Relaxed structures from a DFT study of a Ge dangling bond (backed by two Ge and one O) near the interface of HfO2 on Ge(001)

They can include metastable forms and reference structures, such as a clean host or a free molecule. Learned potentials proposed many of the starting structures, and made any amorphous part.

A reaction's end (Ge88H5Hf37O86, charge +1), relaxed in r2SCAN:
216
Lattice="11.3521 0 0 0 11.3521 0 -0.0988 -0.4446 27.7928" pbc="T T T"
Ge 11.043 8.828 0.43
Ge 0.45 2.521 0.521
Ge 8.163 5.529 0.507
Ge 5.882 7.977 0.485
Ge 2.694 0.068 0.587
Ge 8.743 0.03 0.659
Ge 5.145 3.248 0.672
Ge 3.351 5.031 0.712
Ge 9.821 7.042 1.677
Ge 7.09 9.82 1.712
Ge 4.223 1.39 1.944
Ge 1.311 9.918 1.93
Ge 10.113 1.443 2.031
Ge 1.525 4.122 2.021
Ge 6.962 4.118 2.049
Ge 4.247 6.929 1.966
Ge 11.304 5.634 3.174
Ge 8.49 8.438 3.246
Ge 5.679 11.235 3.211
Ge 2.781 8.435 3.258
Ge 8.525 2.769 3.358
Ge 2.827 2.683 3.491
Ge 5.672 5.62 3.478
Ge 0.02 11.284 3.478
Ge 7.1 1.273 4.696
Ge 9.931 4.245 4.725
Ge 1.376 6.996 4.674
Ge 4.242 9.855 4.686
Ge 4.251 4.154 4.826
Ge 7.109 7.072 4.784
Ge 9.889 9.821 4.75
Ge 1.423 1.32 4.907
Ge 2.793 5.596 6.142
Ge -0.019 8.4 6.131
Ge 5.705 2.711 6.153
Ge 11.324 2.799 6.196
Ge 8.522 5.641 6.18
Ge 5.65 8.463 6.164
Ge 2.871 11.233 6.219
Ge 8.486 11.247 6.16
Ge 4.298 1.325 7.612
Ge 9.893 1.339 7.577
Ge 1.416 4.204 7.606
Ge 7.1 4.167 7.558
Ge 4.21 7.018 7.557
Ge 9.942 7.026 7.618
Ge 1.401 9.802 7.569
Ge 7.083 9.859 7.601
Ge 5.637 5.578 8.949
Ge -0.021 -0.11 8.959
Ge 5.695 -0.091 9.037
Ge 2.857 2.767 8.993
Ge 8.511 2.781 9.006
Ge 0 5.602 9.028
Ge 2.791 8.397 9.01
Ge 8.526 8.466 9.022
Ge 1.407 1.315 10.336
Ge 7.068 7.003 10.338
Ge 7.114 1.354 10.426
Ge 9.968 4.163 10.436
Ge 4.227 9.823 10.382
Ge 4.244 4.201 10.451
Ge 1.365 7.025 10.484
Ge 9.952 9.876 10.49
Ge 2.802 -0.09 11.752
Ge 0.036 2.676 11.819
Ge 5.688 2.753 11.834
Ge 8.531 5.656 11.753
Ge 5.626 8.373 11.761
Ge 8.578 0.021 11.885
Ge 2.743 5.564 11.879
Ge -0.001 8.456 11.976
Ge 7.293 4.078 13.148
Ge 7.05 9.901 13.066
Ge 4.162 1.355 13.17
Ge 4.192 6.967 13.238
Ge 1.327 4.136 13.308
Ge 1.483 9.919 13.336
Ge 10.047 1.34 13.419
Ge 9.895 6.989 13.353
Ge 5.896 5.627 14.297
Ge 5.505 -0.191 14.436
Ge 10.821 5.09 14.548
Ge 8.187 8.353 14.535
Ge 9.135 3.28 14.625
Ge 3.18 8.724 14.629
Ge 2.624 2.538 14.677
O 6.758 7.215 14.696
Ge 0.265 0.074 14.896
O 4.381 9.987 15.239
O 1.481 1.333 15.524
H 6.316 0.468 15.568
O 5.84 5.189 16.015
H 11.271 5.349 15.972
O 3.516 2.839 16.135
O 2.569 8.457 16.232
O 7.981 8.805 16.246
O 8.743 2.995 16.343
O 10.876 10.789 16.328
O 2.989 5.632 16.367
O 8.451 5.926 16.664
Hf 6.558 7.107 16.842
O -0.016 7.909 17.021
O 4.936 8.05 17.202
O 4.302 0.527 17.321
Hf 1.813 6.901 17.431
O 8.05 0.494 17.471
O 5.77 3.02 17.497
Hf 7.487 4.174 17.459
Hf 3.968 4.399 17.549
O 2.057 10.646 17.543
Hf 3.99 9.796 17.553
Hf 2.405 1.315 17.683
Hf 6.178 1.094 17.94
O 0.24 5.644 17.927
Hf 0.223 9.712 18.03
O 2.183 3.33 18.121
Hf 8.148 9.818 18.138
Hf 9.81 6.724 18.184
O 6.083 10.266 18.206
O 5.818 5.61 18.361
Hf 9.707 1.558 18.473
O 7.59 7.701 18.511
O 0.482 1.203 18.56
O 9.836 10.904 18.813
O 2.779 5.675 18.906
O 1.842 8.329 18.899
O 9.836 8.622 18.854
O 8.028 2.71 18.977
O 10.456 3.468 18.972
O 8.315 5.247 18.959
Hf 0.892 4.282 19.296
O 3.928 9.885 19.572
O 2.868 1.13 19.738
O 5.739 0.971 19.846
O 4.234 3.761 19.867
Hf 6.769 6.439 19.911
O 0.533 10.209 20.071
O 7.747 10.176 20.122
O 10.233 6.131 20.177
Hf 9.064 4.018 20.454
O 5.945 8.16 20.496
Hf 5.737 10.239 20.547
Hf 0.981 0.862 20.617
O 10.067 1.365 20.59
Hf 2.402 9.097 20.745
O 1.243 2.876 20.842
Hf 4.411 2.079 20.874
Hf 3.395 5.43 20.857
Hf 9.59 10.393 20.923
O 1.237 5.448 21.04
O 7.851 5.447 21.316
O 3.337 7.358 21.328
O 5.364 5.78 21.469
O 10.447 3.917 21.933
Hf 10.985 6.741 21.928
O 9.541 8.577 21.904
O 8.052 3.016 22.034
O 4.166 9.551 22.032
O 2.006 10.846 21.973
O 0.894 8.322 22.146
O 5.429 0.323 22.207
O 8.359 0.144 22.335
O 10.889 -0.115 22.374
Hf 5.158 7.769 22.386
O 3.216 1.755 22.477
O 5.339 3.155 22.484
Hf 1.016 3.878 22.636
O 3.044 4.409 22.561
Hf 9.665 1.829 22.731
Hf 6.768 4.506 22.714
O 6.747 9.227 22.701
Hf 3.644 -0.124 23.269
O 9.527 6.419 23.343
O 6.766 6.713 23.372
Hf 0.593 9.891 23.443
O 0.336 2.075 23.455
O 0.625 5.719 23.567
Hf 8.377 8.208 23.617
Hf 6.822 -0.187 23.697
Hf 3.889 3.185 23.975
O 4.589 7.489 24.315
O 2.42 9.897 24.309
O 9.485 3.365 24.427
O 10.337 9.048 24.441
O 9.22 0.947 24.602
O 4.996 10.409 24.603
O 6.647 1.626 24.73
O 1.923 3.686 24.676
O 7.35 4.56 24.69
O 3.123 1.385 24.918
O 4.83 4.741 24.851
O 7.96 9.863 24.875
Hf 9.278 5.339 24.996
O 0.261 -0.116 25.157
Hf 1.169 1.713 25.273
Hf 6.051 6.316 25.284
Hf 1.607 5.709 25.386
O 8.14 6.975 25.465
Hf 3.713 8.923 25.536
Hf 8.19 2.386 25.634
O 2.211 7.517 25.644
Hf 9.7 10.609 25.585
O 11.059 5.367 26.209
H 11.096 4.455 26.597
O 5.237 7.834 26.639
O -0.043 2.666 26.696
O 8.612 4.114 26.923
H 0.222 7.983 26.892
O 8.495 0.6 26.982
H 5.518 2.424 27.046
O 2.551 4.978 26.974
O 3.377 9.969 27.219
O 1.55 0.895 27.563
O 6.683 6.06 27.59
O 9.838 9.769 27.577

A reaction's end (Ge88H5Hf37O86, charge +1), relaxed in r2SCAN:
216
Lattice="11.3521 0 0 0 11.3521 0 -0.0988 -0.4446 27.7928" pbc="T T T"
Ge 0.423 2.487 0.479
Ge 8.188 5.55 0.52
Ge 5.874 7.967 0.5
Ge 11.093 8.858 0.475
Ge 2.714 0.068 0.601
Ge 8.759 -0.003 0.678
Ge 5.148 3.267 0.657
Ge 3.331 5.045 0.679
Ge 9.849 7.057 1.675
Ge 7.09 9.809 1.721
Ge 4.243 1.401 1.938
Ge 10.115 1.436 2.039
Ge 1.504 4.11 1.97
Ge 6.969 4.126 2.043
Ge 4.236 6.919 1.973
Ge 1.333 9.949 1.982
Ge 11.315 5.629 3.162
Ge 8.503 8.435 3.249
Ge 5.688 11.241 3.213
Ge 2.793 8.438 3.276
Ge 8.527 2.77 3.355
Ge 0.022 -0.051 3.51
Ge 2.819 2.692 3.463
Ge 5.674 5.619 3.478
Ge 7.107 1.275 4.7
Ge 9.938 4.248 4.72
Ge 1.38 6.99 4.675
Ge 4.254 9.86 4.694
Ge 4.245 4.151 4.816
Ge 7.114 7.072 4.783
Ge 9.892 9.822 4.76
Ge 1.434 1.34 4.914
Ge 5.701 2.711 6.148
Ge 2.799 5.595 6.142
Ge -0.015 8.396 6.133
Ge -0.022 2.81 6.2
Ge 8.526 5.64 6.177
Ge 5.661 8.466 6.167
Ge 2.877 11.239 6.22
Ge 8.49 11.249 6.167
Ge 4.303 1.326 7.616
Ge 9.9 1.343 7.577
Ge 1.422 4.209 7.613
Ge 7.101 4.165 7.554
Ge 4.216 7.018 7.555
Ge 9.945 7.024 7.62
Ge 1.406 9.802 7.566
Ge 7.089 9.86 7.609
Ge 5.642 5.578 8.948
Ge -0.017 -0.111 8.958
Ge 5.699 -0.091 9.041
Ge 2.862 2.767 8.997
Ge 8.514 2.781 9.004
Ge 0.004 5.604 9.032
Ge 2.797 8.398 9.007
Ge 8.531 8.465 9.026
Ge 1.411 1.312 10.337
Ge 7.072 7 10.341
Ge 7.121 1.353 10.428
Ge 9.971 4.162 10.435
Ge 4.23 9.821 10.384
Ge 4.251 4.201 10.452
Ge 1.37 7.027 10.485
Ge 9.957 9.876 10.492
Ge 2.803 -0.095 11.755
Ge 0.039 2.673 11.818
Ge 5.695 2.753 11.835
Ge 8.535 5.651 11.756
Ge 5.632 8.371 11.762
Ge 8.583 0.019 11.887
Ge 2.748 5.565 11.877
Ge 0.003 8.455 11.979
Ge 7.056 9.897 13.071
Ge 4.17 1.35 13.165
Ge 7.301 4.072 13.156
Ge 4.196 6.965 13.237
Ge 1.33 4.136 13.303
Ge 1.484 9.915 13.343
Ge 10.053 1.336 13.421
Ge 9.898 6.986 13.354
Ge 5.9 5.625 14.294
Ge 5.509 -0.194 14.437
Ge 10.827 5.088 14.547
Ge 8.193 8.35 14.543
Ge 9.146 3.273 14.633
Ge 3.183 8.72 14.631
Ge 2.632 2.538 14.664
O 6.761 7.212 14.702
Ge 0.265 0.071 14.902
O 4.383 9.985 15.24
O 1.492 1.329 15.52
H 6.319 0.465 15.57
O 5.837 5.182 16.013
H 11.278 5.352 15.97
O 3.527 2.835 16.125
O 2.574 8.456 16.238
O 7.989 8.794 16.259
O 10.877 10.807 16.348
O 8.765 2.983 16.358
O 2.977 5.632 16.357
O 8.447 5.916 16.664
Hf 6.559 7.099 16.844
O -0.024 7.92 17.026
O 4.942 8.051 17.202
O 4.31 0.52 17.311
Hf 1.801 6.902 17.426
O 8.055 0.481 17.474
O 5.779 3.01 17.496
Hf 7.49 4.163 17.453
Hf 3.969 4.405 17.536
O 2.06 10.645 17.547
Hf 3.992 9.793 17.55
Hf 2.417 1.317 17.651
Hf 6.184 1.085 17.941
O 0.224 5.649 17.929
Hf 0.221 9.716 18.046
O 2.184 3.327 18.101
Hf 9.796 6.725 18.195
Hf 8.15 9.806 18.154
O 6.086 10.259 18.22
O 5.803 5.606 18.353
Hf 9.714 1.548 18.463
O 7.59 7.69 18.52
O 0.494 1.207 18.55
O 9.833 10.902 18.831
O 2.775 5.675 18.889
O 1.827 8.328 18.903
O 9.841 8.619 18.875
O 8.039 2.688 18.99
O 10.449 3.454 18.982
O 8.294 5.237 18.957
Hf 0.887 4.272 19.278
O 3.923 9.883 19.571
O 2.887 1.131 19.716
O 5.745 0.964 19.846
O 4.234 3.76 19.856
Hf 6.742 6.426 19.914
O 7.748 10.142 20.141
O 0.539 10.224 20.095
O 10.199 6.126 20.185
Hf 9.047 4.025 20.455
O 5.924 8.149 20.498
Hf 1.034 0.892 20.589
O 10.14 1.31 20.624
Hf 5.735 10.226 20.55
Hf 2.396 9.099 20.738
O 1.275 2.894 20.82
Hf 3.376 5.421 20.843
Hf 4.431 2.088 20.875
O 1.219 5.448 21.009
Hf 9.587 10.406 20.951
O 7.824 5.442 21.319
O 3.314 7.354 21.315
O 5.336 5.775 21.461
O 10.446 3.875 21.903
Hf 10.973 6.745 21.93
O 8.051 3.017 22.039
O 9.549 8.584 21.975
O 4.14 9.552 22.035
O 1.976 10.859 22.009
O 5.443 0.312 22.203
O 0.901 8.321 22.152
O 8.322 0.193 22.294
Hf 5.117 7.753 22.384
O 10.772 -0.224 22.522
O 3.223 1.744 22.456
O 5.33 3.153 22.489
O 3.027 4.401 22.545
Hf 1.002 3.885 22.626
Hf 9.676 1.835 22.716
Hf 6.767 4.489 22.74
O 6.712 9.196 22.705
Hf 3.672 -0.11 23.289
O 9.511 6.401 23.334
O 0.359 2.023 23.381
O 6.729 6.665 23.363
Hf 0.665 9.896 23.427
O 0.627 5.721 23.509
Hf 8.295 8.123 23.581
Hf 6.838 -0.168 23.683
Hf 3.853 3.204 23.973
O 4.595 7.49 24.327
O 2.453 9.945 24.336
O 9.554 3.424 24.416
O 9.217 1.015 24.604
O 10.487 8.846 24.637
O 5.029 10.42 24.611
O 6.666 1.626 24.707
O 1.858 3.688 24.673
O 7.356 4.498 24.719
O 8.124 9.868 24.741
O 4.84 4.722 24.836
O 3.12 1.405 24.909
O 0.248 -0.152 25.144
Hf 9.361 5.379 25.066
Hf 1.144 1.718 25.237
H 10.835 8.15 25.218
Hf 6.04 6.293 25.305
Hf 1.465 5.752 25.423
O 8.094 6.991 25.436
Hf 8.183 2.514 25.575
O 2.158 7.568 25.594
Hf 3.701 8.903 25.553
Hf 9.691 10.724 25.624
O 10.99 5.878 26.101
O 11.209 2.485 26.642
O 5.217 7.807 26.652
O 8.635 4.148 26.929
O 2.553 5.03 26.947
O 8.514 0.543 26.973
H 5.535 2.429 27.038
H 0.384 8.06 26.987
O 3.384 9.94 27.244
O 1.574 0.879 27.567
O 6.693 6.063 27.599
O 9.867 9.761 27.585

A reaction's end (Ge88H5Hf37O86, charge +1), relaxed in r2SCAN:
216
Lattice="11.3521 0 0 0 11.3521 0 -0.0988 -0.4446 27.7928" pbc="T T T"
Ge 0.4 2.492 0.474
Ge 8.167 5.524 0.518
Ge 5.892 7.974 0.498
Ge 10.985 8.844 0.488
Ge 2.703 0.076 0.594
Ge 8.72 0.052 0.654
Ge 5.143 3.252 0.664
Ge 3.355 5.048 0.674
Ge 9.791 7.038 1.709
Ge 7.085 9.827 1.721
Ge 4.228 1.397 1.946
Ge 1.492 4.13 1.939
Ge 1.314 9.923 1.931
Ge 10.098 1.441 2.038
Ge 4.243 6.925 1.966
Ge 6.955 4.116 2.054
Ge 11.301 5.629 3.162
Ge 5.673 11.239 3.218
Ge 2.777 8.431 3.259
Ge 8.471 8.444 3.267
Ge 2.796 2.705 3.448
Ge 8.518 2.771 3.365
Ge 5.665 5.62 3.481
Ge 0.008 11.282 3.479
Ge 7.094 1.275 4.703
Ge 9.927 4.25 4.725
Ge 1.367 6.992 4.67
Ge 4.232 9.858 4.688
Ge 4.228 4.153 4.81
Ge 7.092 7.074 4.795
Ge 9.882 9.821 4.759
Ge 1.415 1.333 4.889
Ge 5.687 2.714 6.145
Ge 2.784 5.596 6.139
Ge 11.327 8.398 6.132
Ge 11.316 2.801 6.193
Ge 8.515 5.644 6.181
Ge 5.636 8.466 6.172
Ge 2.86 11.245 6.21
Ge 8.48 11.25 6.166
Ge 4.288 1.327 7.611
Ge 9.886 1.343 7.578
Ge 1.408 4.204 7.607
Ge 7.087 4.167 7.554
Ge 4.198 7.017 7.559
Ge 9.935 7.026 7.622
Ge 1.394 9.807 7.564
Ge 7.076 9.86 7.605
Ge 5.629 5.579 8.95
Ge -0.029 -0.108 8.959
Ge 5.688 -0.088 9.037
Ge 2.85 2.769 8.994
Ge 8.501 2.783 9.004
Ge -0.008 5.602 9.03
Ge 2.782 8.4 9.008
Ge 8.519 8.467 9.026
Ge 1.399 1.316 10.336
Ge 7.061 7.002 10.341
Ge 7.108 1.355 10.428
Ge 9.958 4.164 10.436
Ge 4.222 9.822 10.38
Ge 4.238 4.201 10.454
Ge 1.358 7.027 10.484
Ge 9.945 9.878 10.492
Ge 2.798 -0.09 11.747
Ge 0.029 2.678 11.818
Ge 5.684 2.755 11.838
Ge 8.522 5.653 11.758
Ge 5.621 8.373 11.763
Ge 8.572 0.021 11.889
Ge 2.737 5.567 11.879
Ge -0.008 8.456 11.977
Ge 7.046 9.898 13.073
Ge 4.159 1.351 13.166
Ge 7.286 4.078 13.161
Ge 4.186 6.968 13.239
Ge 1.322 4.138 13.308
Ge 1.482 9.919 13.331
Ge 10.043 1.342 13.421
Ge 9.889 6.987 13.355
Ge 5.885 5.628 14.307
Ge 5.498 -0.194 14.44
Ge 8.182 8.347 14.542
Ge 9.133 3.279 14.635
Ge 10.818 5.091 14.552
Ge 3.175 8.725 14.63
Ge 2.625 2.539 14.67
O 6.752 7.211 14.712
Ge 0.267 0.075 14.887
O 4.379 9.982 15.246
O 1.485 1.332 15.52
H 6.31 0.47 15.569
O 5.821 5.19 16.027
H 11.267 5.359 15.975
O 3.527 2.839 16.123
O 2.558 8.456 16.231
O 7.988 8.795 16.257
O 10.884 10.783 16.317
O 8.747 2.991 16.355
O 2.976 5.631 16.355
O 8.441 5.918 16.68
Hf 6.556 7.101 16.859
O -0.032 7.915 17.04
O 4.929 8.042 17.213
O 4.304 0.518 17.32
Hf 1.809 6.899 17.43
O 8.049 0.491 17.473
O 5.772 3.013 17.5
Hf 7.487 4.168 17.472
Hf 3.972 4.406 17.536
O 2.058 10.646 17.545
Hf 3.987 9.788 17.564
Hf 2.41 1.316 17.674
Hf 6.178 1.086 17.941
O 0.232 5.652 17.935
Hf 0.226 9.716 18.024
O 2.187 3.331 18.103
Hf 8.147 9.814 18.14
Hf 9.801 6.731 18.212
O 6.088 10.257 18.209
O 5.818 5.608 18.372
Hf 9.709 1.56 18.471
O 7.595 7.695 18.527
O 0.486 1.208 18.552
O 9.847 10.9 18.788
O 2.789 5.679 18.892
O 1.861 8.333 18.893
O 9.843 8.625 18.906
O 8.027 2.704 18.988
O 10.447 3.47 18.972
O 8.305 5.243 18.977
Hf 0.89 4.272 19.281
O 3.941 9.887 19.585
O 2.874 1.128 19.725
O 5.746 0.961 19.849
O 4.236 3.765 19.854
Hf 6.766 6.425 19.934
O 0.538 10.208 20.068
O 7.76 10.17 20.124
O 10.217 6.124 20.19
Hf 9.052 4.012 20.465
O 5.951 8.151 20.517
Hf 0.989 0.863 20.611
O 10.085 1.351 20.581
Hf 5.753 10.227 20.563
Hf 2.412 9.09 20.745
O 1.252 2.873 20.82
Hf 3.392 5.429 20.848
Hf 4.418 2.084 20.855
Hf 9.624 10.353 20.896
O 1.239 5.438 21.012
O 7.838 5.427 21.345
O 3.341 7.355 21.328
O 5.356 5.774 21.487
O 10.453 3.893 21.918
Hf 10.979 6.745 21.934
O 9.549 8.558 21.912
O 4.177 9.546 22.048
O 2.019 10.846 21.974
O 8.059 3 22.053
O 0.904 8.321 22.141
O 5.447 0.314 22.218
O 8.379 0.139 22.31
O 10.892 -0.146 22.361
O 3.218 1.748 22.45
Hf 5.158 7.756 22.404
O 5.344 3.132 22.473
O 3.039 4.388 22.544
Hf 1.014 3.869 22.612
Hf 9.685 1.824 22.714
O 6.749 9.22 22.725
Hf 6.769 4.483 22.764
Hf 3.653 -0.109 23.249
O 0.363 2.039 23.405
O 9.55 6.417 23.366
O 6.761 6.708 23.393
Hf 0.612 9.889 23.435
O 0.668 5.716 23.519
Hf 8.389 8.19 23.637
Hf 6.895 -0.15 23.671
Hf 3.886 3.188 23.952
O 4.554 7.48 24.345
O 2.465 9.872 24.31
O 9.549 3.386 24.425
O 10.367 9.041 24.455
O 9.248 0.946 24.582
O 5.035 10.447 24.633
O 6.701 1.64 24.711
O 1.88 3.679 24.691
O 7.388 4.54 24.728
O 4.897 4.72 24.758
O 3.128 1.384 24.893
O 7.987 9.873 24.867
O 0.293 -0.154 25.14
Hf 9.366 5.358 25.068
Hf 1.15 1.692 25.246
Hf 6.085 6.296 25.298
Hf 1.459 5.628 25.414
O 8.14 6.984 25.473
Hf 3.883 9.04 25.513
Hf 8.244 2.43 25.619
Hf 9.714 10.619 25.587
O 2.138 7.596 25.693
H 1.409 8.142 26.017
O 11.051 5.658 26.149
O 11.189 2.467 26.631
O 5.278 7.856 26.642
O 8.631 4.115 26.946
O 2.677 5.069 26.907
H 0.028 7.927 26.924
O 8.491 0.599 26.967
H 5.526 2.423 27.043
O 3.365 9.963 27.213
O 1.573 0.897 27.57
O 6.68 6.049 27.597
O 9.825 9.789 27.593

A reaction's end (Ge88H5Hf37O86, charge +1), relaxed in r2SCAN:
216
Lattice="11.3521 0 0 0 11.3521 0 -0.0988 -0.4446 27.7928" pbc="T T T"
Ge 0.4 2.493 0.473
Ge 8.166 5.525 0.518
Ge 5.891 7.975 0.497
Ge 10.983 8.846 0.492
Ge 2.7 0.075 0.594
Ge 8.719 0.054 0.654
Ge 5.143 3.252 0.663
Ge 3.354 5.047 0.674
Ge 9.79 7.038 1.71
Ge 7.085 9.828 1.721
Ge 4.227 1.397 1.945
Ge 1.491 4.13 1.94
Ge 1.312 9.925 1.934
Ge 10.098 1.443 2.038
Ge 4.242 6.926 1.965
Ge 6.954 4.117 2.054
Ge 11.301 5.629 3.163
Ge 5.672 11.239 3.218
Ge 2.776 8.431 3.258
Ge 8.47 8.444 3.268
Ge 2.794 2.703 3.448
Ge 8.516 2.771 3.365
Ge 5.663 5.62 3.479
Ge 0.006 11.283 3.481
Ge 7.092 1.275 4.702
Ge 9.925 4.25 4.725
Ge 1.366 6.992 4.67
Ge 4.231 9.858 4.688
Ge 4.226 4.152 4.809
Ge 7.09 7.073 4.795
Ge 9.881 9.822 4.759
Ge 1.414 1.333 4.891
Ge 5.685 2.714 6.144
Ge 2.782 5.596 6.139
Ge 11.325 8.397 6.132
Ge 11.315 2.801 6.193
Ge 8.513 5.644 6.181
Ge 5.634 8.466 6.171
Ge 2.859 11.244 6.211
Ge 8.478 11.25 6.166
Ge 4.287 1.327 7.611
Ge 9.885 1.343 7.578
Ge 1.406 4.205 7.606
Ge 7.086 4.167 7.553
Ge 4.196 7.016 7.559
Ge 9.933 7.027 7.622
Ge 1.393 9.807 7.564
Ge 7.075 9.86 7.605
Ge 5.628 5.579 8.95
Ge -0.03 -0.109 8.959
Ge 5.686 -0.089 9.037
Ge 2.848 2.769 8.993
Ge 8.499 2.783 9.004
Ge -0.009 5.602 9.03
Ge 2.781 8.4 9.008
Ge 8.517 8.467 9.025
Ge 1.398 1.316 10.335
Ge 7.06 7.002 10.341
Ge 7.107 1.355 10.428
Ge 9.957 4.164 10.436
Ge 4.221 9.822 10.38
Ge 4.237 4.201 10.453
Ge 1.356 7.027 10.484
Ge 9.944 9.877 10.492
Ge 2.797 -0.09 11.747
Ge 0.027 2.678 11.818
Ge 5.682 2.754 11.837
Ge 8.521 5.654 11.758
Ge 5.62 8.373 11.763
Ge 8.57 0.021 11.889
Ge 2.736 5.566 11.879
Ge -0.009 8.456 11.977
Ge 7.044 9.898 13.073
Ge 4.156 1.351 13.166
Ge 7.284 4.078 13.16
Ge 4.184 6.967 13.24
Ge 1.319 4.138 13.307
Ge 1.48 9.92 13.331
Ge 10.041 1.342 13.42
Ge 9.887 6.988 13.355
Ge 5.883 5.628 14.307
Ge 5.496 -0.194 14.439
Ge 8.18 8.348 14.542
Ge 9.13 3.279 14.633
Ge 10.815 5.091 14.551
Ge 3.173 8.725 14.63
Ge 2.624 2.541 14.67
O 6.75 7.212 14.712
Ge 0.266 0.077 14.887
O 4.377 9.982 15.246
O 1.483 1.333 15.52
H 6.308 0.47 15.568
O 5.821 5.189 16.027
H 11.264 5.356 15.974
O 3.528 2.839 16.122
O 2.556 8.457 16.23
O 7.986 8.795 16.257
O 10.883 10.783 16.317
O 8.744 2.992 16.354
O 2.975 5.632 16.355
O 8.44 5.919 16.68
Hf 6.554 7.102 16.86
O -0.034 7.914 17.039
O 4.927 8.043 17.213
O 4.303 0.518 17.32
Hf 1.808 6.899 17.429
O 8.047 0.491 17.474
O 5.77 3.014 17.501
Hf 7.485 4.168 17.472
Hf 3.97 4.406 17.536
O 2.057 10.646 17.546
Hf 3.986 9.789 17.564
Hf 2.408 1.315 17.675
Hf 6.176 1.086 17.94
O 0.231 5.652 17.934
Hf 0.224 9.716 18.023
O 2.186 3.332 18.102
Hf 8.146 9.814 18.14
Hf 9.799 6.731 18.21
O 6.087 10.257 18.21
O 5.817 5.608 18.372
Hf 9.707 1.56 18.472
O 7.593 7.695 18.527
O 0.485 1.21 18.552
O 9.846 10.9 18.787
O 2.787 5.68 18.892
O 1.859 8.333 18.893
O 9.841 8.625 18.906
O 8.025 2.705 18.988
O 10.445 3.47 18.973
O 8.303 5.244 18.977
Hf 0.888 4.272 19.28
O 3.94 9.887 19.585
O 2.872 1.128 19.726
O 5.745 0.962 19.849
O 4.234 3.765 19.855
Hf 6.764 6.425 19.934
O 0.536 10.208 20.068
O 7.76 10.17 20.124
O 10.216 6.124 20.19
Hf 9.049 4.013 20.465
O 5.949 8.152 20.517
Hf 0.987 0.862 20.612
O 10.085 1.349 20.581
Hf 5.752 10.228 20.563
Hf 2.41 9.091 20.744
O 1.251 2.873 20.82
Hf 3.39 5.43 20.848
Hf 4.418 2.085 20.855
Hf 9.624 10.352 20.895
O 1.237 5.438 21.012
O 7.836 5.429 21.345
O 3.339 7.356 21.329
O 5.355 5.775 21.486
O 10.45 3.891 21.918
Hf 10.977 6.746 21.934
O 9.548 8.557 21.91
O 4.175 9.546 22.048
O 2.017 10.846 21.974
O 8.057 3.001 22.053
O 0.902 8.321 22.14
O 5.446 0.315 22.218
O 8.378 0.139 22.31
O 10.891 -0.148 22.362
O 3.216 1.749 22.449
Hf 5.157 7.757 22.404
O 5.342 3.133 22.473
O 3.037 4.39 22.545
Hf 1.012 3.869 22.611
Hf 9.683 1.824 22.714
O 6.748 9.221 22.724
Hf 6.768 4.484 22.765
Hf 3.652 -0.108 23.249
O 0.362 2.038 23.404
O 9.548 6.417 23.365
O 6.759 6.71 23.392
Hf 0.612 9.888 23.437
O 0.665 5.715 23.518
Hf 8.388 8.191 23.637
Hf 6.893 -0.15 23.672
Hf 3.884 3.189 23.951
O 4.553 7.481 24.344
O 2.465 9.874 24.309
O 9.548 3.386 24.426
O 10.363 9.042 24.454
O 9.246 0.946 24.582
O 5.034 10.449 24.633
O 6.701 1.64 24.712
O 1.879 3.679 24.689
O 7.387 4.542 24.726
O 4.896 4.72 24.758
O 3.127 1.384 24.893
O 7.984 9.874 24.868
O 0.291 -0.153 25.141
Hf 9.365 5.359 25.067
Hf 1.148 1.692 25.245
Hf 6.085 6.297 25.298
Hf 1.458 5.629 25.412
O 8.14 6.985 25.473
Hf 3.882 9.041 25.512
Hf 8.243 2.43 25.62
Hf 9.712 10.619 25.587
O 2.14 7.596 25.691
O 11.05 5.663 26.148
H 1.42 8.129 26.056
O 11.188 2.468 26.631
O 5.279 7.858 26.642
O 8.629 4.116 26.945
O 2.67 5.067 26.909
H 0.032 7.927 26.93
O 8.49 0.601 26.968
H 5.526 2.425 27.042
O 3.358 9.958 27.213
O 1.573 0.898 27.569
O 6.681 6.051 27.597
O 9.824 9.789 27.594
